Relaxed structures: Fm-3m Rh(100) on Pm-3m SrTiO3(100)

2 cells of Rh(100) on 1 of SrTiO3(100), with [010] along [010]; the film is strained by +2.8% and +2.8% in the plane and −2.4% along its normal. The learned potential PET-MAD placed the film on the substrate, for up to three pairs of terminations. DFT then relaxed up to 6 Å on each side of the interface, with the rest of the substrate held and the rest of the film rigid, and the same atoms of each slab alone.

The interface (O15Rh14Sr5Ti5), relaxed in r2SCAN+rVV10:
39
Lattice="3.902 0 0 0 3.902 0 0 0 44.8" pbc="T T F"
O 1.948 1.948 7.166
Sr 0.004 0.002 7.375
O 3.901 1.949 9.112
Ti 1.952 1.952 9.067
O 1.95 3.9 9.111
Sr 0.002 0.001 11.12
O 1.95 1.949 11.078
O 1.951 0 13.013
O 0 1.951 13.013
Ti 1.951 1.951 13.013
Sr 0 0 14.964
O 1.951 1.951 14.964
O 1.951 0 16.915
O 0 1.951 16.915
Ti 1.951 1.951 16.915
Sr 0 0 18.866
O 1.951 1.951 18.866
O 1.95 0 20.812
Ti 1.953 1.952 20.811
O 3.901 1.951 20.812
Sr 0.001 0.001 22.75
O 1.951 1.951 22.758
O 1.952 0.001 24.639
O 0 1.952 24.639
Ti 1.952 1.952 24.7
Rh 1.952 0.002 26.699
Rh 0.001 1.952 26.699
Rh 0.001 0.001 28.519
Rh 1.952 1.952 28.554
Rh 1.952 0.001 30.359
Rh 0.001 1.952 30.359
Rh 0.001 0.001 32.209
Rh 1.952 1.952 32.209
Rh 1.951 0.002 34.058
Rh 0 1.953 34.058
Rh 3.901 0 35.909
Rh 1.95 1.951 35.909
Rh 1.953 0 37.643
Rh 0.002 1.951 37.643

The strained slab of Fm-3m Rh(100) alone (Rh14), relaxed in r2SCAN+rVV10:
14
Lattice="3.902 0 0 0 3.902 0 0 0 24" pbc="T T F"
Rh 1.954 0.004 6.552
Rh 0.003 1.955 6.552
Rh 0.003 0.004 8.308
Rh 1.954 1.955 8.308
Rh 1.954 0.004 10.16
Rh 0.003 1.955 10.16
Rh 0.003 0.004 11.999
Rh 1.954 1.955 11.999
Rh 1.954 0.005 13.847
Rh 0.003 1.956 13.847
Rh 0.001 0.003 15.698
Rh 1.952 1.954 15.698
Rh 1.955 0.003 17.432
Rh 0.004 1.954 17.432

The interface (O15Rh14Sr5Ti5), relaxed in r2SCAN+rVV10:
39
Lattice="3.902 0 0 0 3.902 0 0 0 44.8" pbc="T T F"
O 1.989 0.035 7.014
O 0.046 1.979 7.02
Ti 1.89 1.905 7.108
Sr 3.867 3.886 8.848
O 1.97 1.957 8.948
O 1.979 0.001 10.899
Ti 1.908 1.948 10.916
O 0.022 1.952 10.899
Sr 0 0 12.838
O 1.951 1.951 12.838
O 1.951 0 14.789
O 0 1.951 14.789
Ti 1.951 1.951 14.789
Sr 0 0 16.74
O 1.951 1.951 16.74
O 1.951 0 18.691
O 0 1.951 18.691
Ti 1.951 1.951 18.691
Sr 3.901 0 20.597
O 1.952 1.951 20.634
O 1.951 0 22.563
O 0.001 1.951 22.563
Ti 1.949 1.951 22.61
Sr 3.9 0.001 24.294
O 1.952 1.95 24.559
Rh 1.956 1.948 26.739
Rh 0.006 3.898 27.076
Rh 0.005 1.947 28.715
Rh 1.957 3.899 28.715
Rh 1.956 1.948 30.547
Rh 0.005 3.899 30.579
Rh 0.005 1.948 32.401
Rh 1.956 3.899 32.401
Rh 1.956 1.949 34.25
Rh 0.005 3.9 34.25
Rh 0.003 1.947 36.1
Rh 1.954 3.898 36.1
Rh 1.957 1.947 37.834
Rh 0.006 3.898 37.834
